Relaxed surfaces of Er3Fe2C3 (Pnma)

Miller indices refer to the conventional cell with roughly a = 6.4 Å, b = 5.0 Å, c = 15.2 Å. A slab's termination, or an adsorbate's site, needn't be the most stable one. Unless it was free, the lattice is the bulk crystal's, which may come from another functional.

A (101) slab (48 C, 48 Er and 32 Fe atoms), relaxed in r2SCAN with the first 64 atoms held:
128
Lattice="4.9974 0 0 0 33.4292 0 0 0 28.2453" pbc="T T F"
C 1.249 4.199 11.508
C 1.249 20.913 11.508
Er 3.748 4.06 11.67
Er 3.748 20.775 11.67
Er 3.748 14.798 11.919
Er 3.748 31.513 11.919
C 1.249 14.809 11.951
C 1.249 31.523 11.951
Fe 3.748 0.946 12.12
Er 1.249 6.512 12.098
C 3.748 6.498 12.067
Fe 3.748 17.661 12.12
Er 1.249 23.227 12.098
C 3.748 23.212 12.067
Fe 3.748 8.26 12.522
Fe 3.748 24.974 12.522
Fe 3.748 11.983 12.807
Fe 3.748 28.697 12.807
Er 1.249 9.914 12.912
C 3.748 10.116 12.913
Er 1.249 26.629 12.912
C 3.748 26.83 12.913
Fe 1.249 3.858 13.391
Fe 1.249 20.572 13.391
Er 1.249 0.026 13.517
Er 1.249 16.74 13.517
C 3.748 16.565 13.68
C 3.748 33.279 13.68
Er 1.249 13.313 13.916
C 3.748 13.526 13.939
Er 1.249 30.027 13.916
C 3.748 30.24 13.939
C 1.249 5.5 14.335
Er 3.748 5.714 14.348
C 1.249 22.214 14.335
Er 3.748 22.428 14.348
C 1.249 2.431 14.599
C 1.249 19.145 14.599
Er 3.748 2.285 14.738
Er 3.748 18.999 14.738
Fe 3.748 15.123 14.855
Fe 3.748 31.838 14.855
C 1.249 8.875 15.355
Er 3.748 9.115 15.352
C 1.249 25.59 15.355
Er 3.748 25.829 15.352
Fe 1.249 7.021 15.494
Fe 1.249 23.736 15.494
Fe 1.249 10.744 15.733
Fe 1.249 27.458 15.733
Fe 1.249 1.353 16.159
C 1.249 12.489 16.205
Er 3.748 12.498 16.18
Fe 1.249 18.067 16.159
C 1.249 29.204 16.205
Er 3.748 29.213 16.18
Er 1.249 4.204 16.339
C 3.748 4.18 16.327
Er 1.249 20.919 16.339
C 3.748 20.895 16.327
Er 1.249 14.963 16.586
Er 1.249 31.678 16.586
C 3.748 14.817 16.743
C 3.748 31.532 16.743
Fe 1.249 1.665 7.847
Fe 1.249 18.38 7.847
C 1.249 3.334 8.614
Er 3.748 3.274 8.582
C 1.249 20.049 8.614
Er 3.748 19.988 8.582
C 1.249 0.173 8.851
C 1.249 16.887 8.851
Er 3.748 0.103 9.048
Er 3.748 16.817 9.048
C 1.249 6.545 9.637
C 1.249 23.259 9.637
Fe 1.249 4.76 9.789
Er 3.748 6.743 9.755
Fe 1.249 21.475 9.789
Er 3.748 23.458 9.755
Fe 1.249 8.47 9.909
Fe 1.249 25.184 9.909
C 1.249 10.221 10.396
Fe 1.249 15.771 10.386
C 1.249 26.936 10.396
Fe 1.249 32.485 10.386
C 3.748 1.923 10.514
Er 3.748 10.262 10.481
C 3.748 18.637 10.514
Er 3.748 26.977 10.481
Er 1.249 12.684 10.607
Er 1.249 29.399 10.607
Er 1.249 1.93 10.668
Er 1.249 18.645 10.668
C 3.748 12.517 11.061
C 3.748 29.231 11.061
C 1.249 6.505 17.191
C 1.249 23.22 17.191
Er 3.748 0.361 17.605
Er 3.748 17.076 17.605
Er 3.748 6.322 17.659
Er 3.748 23.036 17.659
C 1.249 0.371 17.764
Er 1.249 8.758 17.8
C 1.249 17.085 17.764
Er 1.249 25.473 17.8
Fe 3.748 3.236 17.895
C 3.748 8.757 17.908
Fe 3.748 19.95 17.895
C 3.748 25.472 17.908
Fe 3.748 10.526 18.368
Fe 3.748 27.241 18.368
Er 1.249 12.282 18.516
Fe 3.748 14.251 18.496
Er 1.249 28.996 18.516
Fe 3.748 30.966 18.496
C 3.748 12.451 18.63
C 3.748 29.166 18.63
Er 1.249 2.218 19.216
Er 1.249 18.932 19.216
C 3.748 2.124 19.43
C 3.748 18.839 19.43
C 3.748 15.648 19.683
Er 1.249 15.737 19.691
C 3.748 32.362 19.683
Er 1.249 32.452 19.691
Fe 3.748 0.62 20.436
Fe 3.748 17.335 20.436

A (100) slab (24 C, 24 Er and 16 Fe atoms, net moment 4.3 μB), relaxed in r2SCAN with the first 32 atoms held:
64
Lattice="4.9974 0 0 0 15.5258 0 0 0 30.0687" pbc="T T F"
C 1.249 3.969 12.19
Er 3.748 4.163 12.282
Fe 1.249 14.967 12.349
Er 1.249 8.597 12.504
C 3.748 8.783 12.579
Fe 3.748 10.557 13.173
C 1.249 13.499 13.424
Er 3.748 13.501 13.39
Er 1.249 2.024 13.572
C 3.748 2.006 13.552
Fe 1.249 4.953 13.831
C 1.249 6.727 14.388
Er 3.748 6.95 14.474
Fe 3.748 0.56 14.637
Er 1.249 11.381 14.695
C 3.748 11.571 14.795
C 1.249 3.808 15.273
Er 3.748 3.619 15.373
Fe 1.249 8.322 15.431
Er 1.249 14.713 15.594
C 3.748 14.49 15.68
Fe 3.748 12.716 16.238
C 1.249 9.768 16.517
Er 3.748 9.786 16.497
C 3.748 5.736 16.645
Er 1.249 5.738 16.678
Fe 1.249 2.794 16.896
C 1.249 1.021 17.49
Er 3.748 0.834 17.565
Fe 3.748 7.204 17.72
Er 1.249 11.926 17.787
C 3.748 11.732 17.878
Fe 1.249 4.988 7.841
C 1.249 6.758 8.254
Er 3.748 6.894 8.424
C 1.249 3.666 9.144
Er 3.748 3.738 9.107
Fe 1.249 8.348 9.337
C 1.249 9.892 10.28
C 3.748 5.674 10.402
Er 3.748 9.873 10.373
Er 1.249 5.756 10.568
Fe 1.249 2.798 10.766
C 1.249 1.081 11.338
Er 1.249 12.055 11.388
Er 3.748 0.945 11.472
Fe 3.748 7.232 11.471
C 3.748 11.717 11.759
C 1.249 3.954 18.31
Er 1.249 8.708 18.597
Fe 1.249 14.995 18.598
Er 3.748 4.293 18.681
C 3.748 8.844 18.731
Fe 3.748 10.561 19.303
Er 3.748 13.519 19.5
Er 1.249 2.11 19.695
C 1.249 13.437 19.667
C 3.748 2.129 19.788
Fe 3.748 0.586 20.731
C 3.748 11.429 20.925
Er 1.249 11.501 20.962
Er 1.249 14.657 21.645
C 3.748 14.521 21.815
Fe 3.748 12.751 22.227

A (102) slab (48 C, 48 Er and 32 Fe atoms, net moment 3.5 μB), relaxed in r2SCAN with the first 73 atoms held:
128
Lattice="4.9974 0 0 0 19.8584 0 0 0 34.4252" pbc="T T F"
Fe 3.748 17.153 12.265
Er 1.249 12.005 12.48
Fe 1.249 0.45 12.638
C 3.748 11.911 12.673
C 1.249 9.526 12.832
Er 3.748 9.528 12.806
Fe 1.249 7.719 12.885
C 1.249 14.375 12.929
Er 3.748 14.356 12.901
Er 3.748 2.504 13.017
Er 3.748 6.05 12.993
C 1.249 2.295 13.066
C 1.249 5.821 13.065
Fe 1.249 4.087 13.735
Er 1.249 16.677 13.868
C 3.748 16.556 14.075
C 1.249 19.292 14.207
Er 3.748 19.193 14.382
Fe 3.748 11.918 14.567
C 3.748 10.161 15.208
Er 1.249 13.512 15.243
C 3.748 13.722 15.203
Er 1.249 9.968 15.266
Er 1.249 1.635 15.359
C 3.748 1.609 15.355
C 3.748 6.454 15.447
Fe 3.748 8.272 15.372
Er 1.249 6.476 15.472
C 1.249 4.091 15.577
Fe 3.748 15.517 15.617
Er 3.748 4.005 15.773
Fe 1.249 18.712 16.013
Fe 3.748 1.155 17.105
Er 1.249 15.865 17.32
Fe 1.249 4.31 17.478
C 3.748 15.771 17.513
Er 3.748 13.388 17.646
Fe 1.249 11.579 17.725
C 1.249 13.386 17.673
Er 3.748 18.215 17.741
Er 3.748 9.91 17.833
C 1.249 18.235 17.769
C 1.249 6.155 17.906
Er 3.748 6.364 17.857
C 1.249 9.681 17.905
Fe 1.249 7.947 18.575
Er 1.249 0.679 18.708
C 3.748 0.558 18.915
C 1.249 3.294 19.047
Er 3.748 3.195 19.223
Fe 3.748 15.778 19.407
C 3.748 14.021 20.048
C 3.748 17.582 20.043
Er 1.249 13.828 20.106
Er 1.249 17.372 20.083
Er 1.249 5.495 20.199
C 3.748 5.469 20.195
Fe 3.748 12.132 20.212
Er 1.249 10.336 20.312
C 3.748 10.314 20.287
C 1.249 7.951 20.417
Fe 3.748 19.377 20.457
Er 3.748 7.865 20.613
Fe 1.249 2.714 20.853
Fe 3.748 5.015 21.945
Er 1.249 19.725 22.16
Fe 1.249 8.17 22.318
C 3.748 19.631 22.353
C 1.249 17.246 22.513
Er 3.748 17.248 22.486
C 1.249 2.236 22.609
Er 3.748 2.217 22.581
Fe 1.249 15.439 22.566
Er 1.249 8.222 7.483
C 1.249 5.709 7.935
C 3.748 8.159 7.949
Fe 1.249 16.601 7.94
Fe 1.249 3.895 8.024
Er 3.748 5.824 7.979
C 1.249 10.55 8.084
Er 3.748 10.568 8.073
Er 3.748 18.326 8.221
C 1.249 18.432 8.21
C 1.249 1.951 8.291
Er 3.748 2.183 8.341
Fe 1.249 0.273 8.937
Er 1.249 12.813 8.94
C 1.249 15.367 9.293
C 3.748 12.775 9.407
Er 3.748 15.289 9.551
Fe 3.748 8.106 9.805
Er 1.249 9.731 10.33
Er 1.249 6.152 10.393
C 3.748 6.31 10.365
C 3.748 9.916 10.401
Fe 3.748 4.424 10.472
C 3.748 17.606 10.454
C 3.748 2.581 10.62
Er 1.249 17.647 10.571
C 1.249 0.244 10.746
Er 1.249 2.666 10.669
Fe 3.748 11.674 10.809
Er 3.748 0.142 10.92
Fe 1.249 14.867 11.173
C 1.249 9.997 22.739
Er 3.748 10.247 22.733
C 1.249 13.561 22.719
Er 3.748 13.777 22.69
Fe 1.249 11.818 23.332
Er 1.249 4.585 23.534
C 3.748 4.486 23.76
C 1.249 7.133 23.889
Er 3.748 6.994 24.038
Fe 3.748 19.631 24.209
Er 1.249 17.737 24.785
C 3.748 1.482 24.942
Er 1.249 1.554 24.893
C 3.748 17.938 24.853
Er 1.249 9.4 25.063
C 1.249 11.814 25.138
Er 1.249 14.149 25.091
Fe 3.748 3.329 25.183
C 3.748 9.43 25.197
C 3.748 14.194 25.195
Fe 3.748 16.027 25.169
Er 3.748 11.816 25.646
Fe 1.249 6.729 25.727
Fe 3.748 8.135 26.478
